Relaxed crystal structures

LaFeB (I4/mmm), relaxed in revTPSS:
{"group": "I4/mmm", "cell": {"a": 3.68, "c": 15.807}, "sites": [["La", "4e", 0, 0, 0.392], ["Fe", "4d", 0, 0.5, 0.25], ["B", "4e", 0, 0, 0.2008]]}

LaFeB (P4/nmm), relaxed in revTPSS:
{"group": "P4/nmm", "origin": 2, "cell": {"a": 3.599, "c": 8.302}, "sites": [["La", "2c", 0.25, 0.25, 0.2875], ["Fe", "2a", 0.75, 0.25, 0], ["B", "2c", 0.25, 0.25, 0.8922]]}
